Relaxed point defects in Be2Sn2As3P (C2)

Each is one defect in a periodic cell, named by the atoms that it adds and removes. Nearby atoms may have rearranged, and its site needn't be the most stable one. Unless it was free, the lattice is the bulk crystal's, which may come from another functional.

W in place of one Sn atom (As18Be12P6Sn11W, charge +2), loosely relaxed in r2SCAN:
48
Lattice="3.7785 -8.3423 4.9836 3.7785 8.3423 4.9836 -4.9164 0 9.9768" pbc="T T T"
Be 0.593 -0.024 1.9
As 1.399 -1.457 3.44
As 1.267 4.03 3.547
As 3.766 7.211 4.974
Sn 1.908 -5.595 5.632
Sn 1.942 -0.074 5.572
Sn 1.911 5.491 5.687
As -0.133 1.463 6.318
Be 4.325 -2.766 6.832
Be -1.908 -0.038 6.88
Be 4.398 2.776 6.883
P 2.529 -1.664 7.466
P 2.578 3.841 7.478
P 2.588 -7.138 7.627
Be 0.745 -2.779 8.021
Be 0.758 2.818 8.086
As -1.051 4.137 8.444
As -1.026 -1.425 8.455
As 5.206 1.337 8.461
W 3.162 -5.607 9.317
Sn 3.184 -0.05 9.313
Sn 3.18 5.477 9.325
As 1.431 -4.016 9.926
As 1.31 1.646 9.95
As 1.314 7.178 9.98
Sn -0.54 -5.694 10.624
Sn -0.529 -0.072 10.615
Sn -0.548 5.471 10.627
As -2.508 -4.187 11.476
As 3.704 -1.387 11.49
As -2.544 1.334 11.474
As 3.665 4.12 11.491
Be 1.933 -2.747 11.899
Be 1.871 2.76 11.875
P 0.095 -1.715 12.438
P 0.102 -7.286 12.483
P 0.064 3.873 12.487
Be -1.693 -2.795 13.049
Be 4.511 0.002 13.116
Be -1.696 2.711 13.05
As 2.713 1.329 13.433
Sn 0.734 -5.634 14.304
Sn 0.725 -0.129 14.313
Sn 0.734 5.506 14.304
As -1.128 -3.919 14.948
As -1.114 1.633 14.964
As 1.231 -1.465 16.502
Be 2.058 -0.019 18.05

W in place of one Sn atom (As18Be12P6Sn11W, atomic moments summing to 1.7 μB), relaxed in r2SCAN:
48
Lattice="3.7785 -8.3423 4.9836 3.7785 8.3423 4.9836 -4.9164 0 9.9768" pbc="T T T"
Be 0.582 -0.006 1.918
As 1.41 -1.442 3.458
As 3.773 7.209 4.996
Sn 1.885 -0.056 5.618
Sn 1.897 5.465 5.622
Sn 1.924 -5.646 5.666
As -0.139 1.444 6.378
Be 4.341 -2.796 6.87
Be -1.885 -0.001 6.873
Be 4.372 2.772 6.878
P 2.543 -1.688 7.469
P 2.553 3.847 7.468
P 2.589 -7.177 7.611
Be 0.755 -2.794 8.068
Be 0.736 2.782 8.051
As -1.04 -1.435 8.431
As -1.052 4.136 8.443
As 5.072 -4.293 8.483
As 5.195 1.348 8.457
W 3.169 -5.618 9.311
Sn 3.194 -0.075 9.322
Sn 3.191 5.471 9.316
As 1.435 -3.975 9.939
As 1.321 1.643 9.95
As 1.322 7.186 9.972
Sn -0.506 -5.64 10.603
Sn -0.539 -0.078 10.603
Sn -0.548 5.473 10.622
As 3.707 -1.411 11.499
As -2.537 1.343 11.49
As 3.689 4.123 11.489
Be 1.914 -2.769 11.863
Be 1.883 2.773 11.867
P 0.091 -7.272 12.464
P 0.096 -1.704 12.451
P 0.075 3.862 12.482
Be -1.706 -2.788 13.055
Be 4.533 0.01 13.08
Be -1.729 2.763 13.072
As 2.73 1.343 13.431
Sn 0.735 -5.642 14.307
Sn 0.734 -0.094 14.316
Sn 0.732 5.495 14.311
As -1.137 -3.925 14.95
As -1.136 1.628 14.956
As 1.232 -1.453 16.492
As 1.255 4.132 16.467
Be 2.059 -0.009 18.055

W in place of one Sn atom (As18Be12P6Sn11W, charge -2), loosely relaxed in r2SCAN:
48
Lattice="3.7785 -8.3423 4.9836 3.7785 8.3423 4.9836 -4.9164 0 9.9768" pbc="T T T"
Be 0.584 0.013 1.942
As 1.294 4.002 3.445
As 1.437 -1.428 3.462
As 3.786 7.265 5.008
Sn 1.923 5.453 5.56
Sn 1.954 -5.709 5.671
Sn 1.872 -0.047 5.664
As -0.154 1.478 6.404
Be 4.344 2.781 6.846
Be 4.375 -2.804 6.863
Be -1.868 0.01 6.875
P 2.582 -1.719 7.478
P 2.54 3.843 7.465
P 2.613 -7.189 7.698
Be 0.78 -2.785 8.064
Be 0.731 2.774 8.055
As -1.023 -1.429 8.416
As 5.186 1.362 8.4
As -1.043 4.151 8.44
W 3.179 -5.613 9.325
Sn 3.212 -0.073 9.305
Sn 3.216 5.469 9.296
As 1.471 -3.923 9.918
As 1.334 1.649 9.953
As 1.338 7.187 9.958
Sn -0.485 -5.575 10.597
Sn -0.531 -0.07 10.599
Sn -0.531 5.488 10.624
As 3.728 -1.412 11.494
As -2.524 1.364 11.483
As 3.716 4.128 11.479
Be 1.915 -2.751 11.848
Be 1.914 2.787 11.87
P 0.092 -7.264 12.446
P 0.105 -1.694 12.457
P 0.098 3.865 12.48
Be -1.704 -2.783 13.044
Be -1.71 2.776 13.049
Be 4.556 0.001 13.065
As 2.756 1.351 13.431
Sn 0.731 -5.63 14.292
Sn 0.748 -0.066 14.321
Sn 0.723 5.525 14.314
As -1.138 -3.916 14.935
As -1.136 1.641 14.923
As 1.252 -1.445 16.49
As 1.221 4.14 16.466
Be 2.066 0.008 18.048

W in place of one Sn atom (As18Be12P6Sn11W, charge -1, atomic moments summing to 0.9 μB), relaxed in r2SCAN:
48
Lattice="3.7785 -8.3423 4.9836 3.7785 8.3423 4.9836 -4.9164 0 9.9768" pbc="T T T"
Be 0.582 0.003 1.937
As 1.416 -1.44 3.461
As 1.275 4 3.479
As 3.779 7.232 5.009
Sn 1.863 -0.073 5.649
Sn 1.898 5.46 5.577
Sn 1.937 -5.7 5.666
As -0.149 1.451 6.379
Be 4.35 -2.828 6.87
Be -1.884 0.004 6.863
Be 4.346 2.764 6.857
P 2.56 -1.725 7.474
P 2.536 3.842 7.452
P 2.604 -7.177 7.664
Be 0.732 2.765 8.039
Be 0.755 -2.81 8.063
As -1.04 -1.441 8.412
As 5.183 1.344 8.423
As -1.055 4.13 8.427
W 3.162 -5.621 9.328
Sn 3.2 -0.089 9.31
Sn 3.196 5.46 9.297
As 1.443 -3.968 9.925
As 1.327 1.638 9.942
As 1.326 7.179 9.958
Sn -0.504 -5.617 10.593
Sn -0.539 -0.084 10.59
Sn -0.545 5.466 10.61
As 3.709 -1.416 11.495
As -2.53 1.347 11.485
As 3.701 4.111 11.469
Be 1.908 -2.767 11.846
Be 1.892 2.771 11.864
P 0.084 -7.273 12.448
P 0.091 -1.71 12.448
P 0.081 3.859 12.479
Be -1.716 -2.797 13.045
Be 4.543 0.008 13.063
Be -1.723 2.765 13.065
As 2.729 1.335 13.433
Sn 0.731 -5.647 14.294
Sn 0.727 -0.097 14.318
Sn 0.725 5.504 14.311
As -1.145 -3.938 14.938
As -1.151 1.615 14.941
As 1.235 -1.466 16.492
As 1.23 4.121 16.459
Be 2.058 -0.012 18.05

W in place of one Sn atom (As18Be12P6Sn11W, charge +1, atomic moments summing to 0.9 μB), relaxed in r2SCAN:
48
Lattice="3.7785 -8.3423 4.9836 3.7785 8.3423 4.9836 -4.9164 0 9.9768" pbc="T T T"
Be 0.587 0 1.92
As 1.405 -1.446 3.442
As 1.291 4.009 3.558
As 3.768 7.219 5.001
Sn 1.918 -5.622 5.647
Sn 1.911 -0.073 5.593
Sn 1.897 5.484 5.653
As -0.099 1.466 6.34
Be 4.326 -2.792 6.855
Be -1.903 -0.006 6.865
Be 4.381 2.774 6.874
P 2.543 -1.68 7.468
P 2.563 3.847 7.471
P 2.559 -7.142 7.631
Be 0.747 -2.778 8.034
Be 0.748 2.806 8.073
As -1.03 -1.417 8.428
As -1.052 4.138 8.441
As 5.199 1.35 8.455
W 3.166 -5.612 9.316
Sn 3.195 -0.062 9.317
Sn 3.191 5.475 9.319
As 1.422 -4.016 9.902
As 1.321 1.648 9.951
As 1.317 7.182 9.974
Sn -0.529 -5.671 10.614
Sn -0.538 -0.071 10.602
Sn -0.551 5.47 10.624
As -2.518 -4.198 11.476
As 3.696 -1.399 11.496
As -2.537 1.344 11.486
As 3.68 4.12 11.487
Be 1.923 -2.76 11.873
Be 1.879 2.766 11.875
P 0.093 -1.714 12.434
P 0.091 -7.278 12.476
P 0.076 3.875 12.491
Be -1.703 -2.79 13.046
Be 4.512 0.001 13.098
Be -1.696 2.731 13.062
As 2.715 1.331 13.438
Sn 0.739 -5.638 14.306
Sn 0.733 -0.134 14.32
Sn 0.738 5.512 14.312
As -1.131 -3.922 14.946
As -1.119 1.622 14.956
As 1.231 -1.471 16.513
Be 2.055 -0.015 18.062

W in place of one Sn atom (As18Be12P6Sn11W, charge +2), relaxed in HSE06:
48
Lattice="3.7785 -8.3423 4.9836 3.7785 8.3423 4.9836 -4.9164 0 9.9768" pbc="T T T"
Be 0.599 -0.021 1.902
As 1.396 -1.459 3.439
As 3.765 7.206 4.977
Sn 1.914 -5.593 5.641
Sn 1.941 -0.07 5.563
Sn 1.903 5.482 5.688
As -0.139 1.477 6.3
Be 4.317 -2.763 6.832
Be -1.914 -0.036 6.877
Be 4.402 2.778 6.883
P 2.527 -1.659 7.466
P 2.578 3.841 7.479
P 2.589 -7.132 7.633
Be 0.745 -2.774 8.018
Be 0.756 2.824 8.09
As -1.055 4.136 8.442
As 5.024 -4.328 8.537
As -1.028 -1.424 8.452
As 5.206 1.341 8.466
W 3.156 -5.612 9.305
Sn 3.189 -0.051 9.316
Sn 3.181 5.475 9.323
As 1.454 -4.031 9.923
As 1.314 1.645 9.95
As 1.314 7.178 9.98
Sn -0.529 -5.703 10.622
Sn -0.531 -0.071 10.612
Sn -0.552 5.469 10.626
As -2.5 -4.187 11.474
As 3.705 -1.385 11.491
As -2.541 1.335 11.477
As 3.668 4.12 11.491
Be 1.936 -2.743 11.901
Be 1.869 2.766 11.873
P 0.094 -1.712 12.435
P 0.099 -7.287 12.487
P 0.062 3.876 12.487
Be -1.693 -2.792 13.05
Be 4.506 0.005 13.12
Be -1.695 2.71 13.054
As 2.71 1.33 13.431
Sn 0.736 -5.64 14.306
Sn 0.727 -0.136 14.314
Sn 0.735 5.504 14.303
As -1.124 -3.918 14.947
As -1.111 1.633 14.964
As 1.229 -1.467 16.503
Be 2.053 -0.019 18.055

W in place of one Sn atom (As18Be12P6Sn11W, charge -1, atomic moments summing to 0.9 μB), loosely relaxed in HSE06:
48
Lattice="3.7785 -8.3423 4.9836 3.7785 8.3423 4.9836 -4.9164 0 9.9768" pbc="T T T"
Be 0.577 0.005 1.931
As 1.41 -1.441 3.458
As 3.776 7.22 5.006
Sn 1.867 -0.07 5.637
Sn 1.896 5.457 5.582
Sn 1.943 -5.69 5.664
As -0.148 1.449 6.384
Be 4.347 -2.819 6.87
Be -1.883 0.004 6.864
Be 4.351 2.767 6.861
P 2.55 -1.716 7.467
P 2.539 3.847 7.454
P 2.594 -7.178 7.647
Be 0.732 2.768 8.042
Be 0.753 -2.811 8.07
As -1.043 -1.44 8.419
As 5.182 1.347 8.435
As -1.058 4.129 8.432
As 5.063 -4.328 8.458
W 3.18 -5.63 9.319
Sn 3.197 -0.094 9.308
Sn 3.196 5.458 9.3
As 1.447 -3.977 9.927
As 1.328 1.635 9.944
As 1.325 7.178 9.959
Sn -0.508 -5.619 10.596
Sn -0.537 -0.086 10.594
Sn -0.543 5.465 10.61
As 3.708 -1.42 11.492
As -2.531 1.345 11.483
As 3.705 4.109 11.47
Be 1.906 -2.772 11.844
Be 1.891 2.774 11.863
P 0.082 -7.273 12.448
P 0.091 -1.707 12.447
P 0.079 3.863 12.479
Be -1.718 -2.793 13.048
Be 4.538 0.007 13.063
Be -1.724 2.766 13.069
As 2.724 1.335 13.434
Sn 0.727 -5.651 14.294
Sn 0.728 -0.102 14.317
Sn 0.728 5.499 14.311
As -1.142 -3.937 14.94
As -1.143 1.613 14.944
As 1.239 -1.465 16.488
As 1.235 4.123 16.458
Be 2.055 -0.01 18.052

W in place of one Sn atom (As18Be12P6Sn11W, charge -2), relaxed in HSE06:
48
Lattice="3.7785 -8.3423 4.9836 3.7785 8.3423 4.9836 -4.9164 0 9.9768" pbc="T T T"
Be 0.578 0.016 1.936
As 1.428 -1.424 3.466
As 3.785 7.25 5.006
Sn 1.912 5.45 5.559
Sn 1.96 -5.704 5.682
Sn 1.863 -0.046 5.664
As -0.158 1.486 6.383
Be 4.38 -2.811 6.876
Be -1.859 0.022 6.876
Be 4.346 2.783 6.854
P 2.582 -1.717 7.477
P 2.535 3.847 7.458
P 2.617 -7.179 7.685
Be 0.726 2.767 8.047
Be 0.781 -2.79 8.077
As 5.061 -4.344 8.438
As -1.028 -1.43 8.418
As 5.187 1.366 8.418
As -1.051 4.147 8.436
W 3.177 -5.615 9.317
Sn 3.214 -0.081 9.309
Sn 3.214 5.465 9.295
As 1.49 -3.939 9.917
As 1.337 1.646 9.951
As 1.348 7.193 9.959
Sn -0.469 -5.578 10.594
Sn -0.531 -0.073 10.6
Sn -0.524 5.487 10.615
As 3.726 -1.417 11.494
As -2.523 1.362 11.486
As 3.723 4.126 11.477
Be 1.909 -2.755 11.839
Be 1.914 2.79 11.867
P 0.093 -7.258 12.447
P 0.104 -1.689 12.461
P 0.096 3.87 12.476
Be -1.71 -2.78 13.053
Be 4.565 0.008 13.058
Be -1.719 2.79 13.058
As 2.76 1.355 13.43
Sn 0.731 -5.633 14.292
Sn 0.744 -0.057 14.315
Sn 0.728 5.517 14.314
As -1.136 -3.921 14.942
As -1.147 1.641 14.933
As 1.249 -1.442 16.481
As 1.231 4.134 16.467
Be 2.066 0.01 18.047
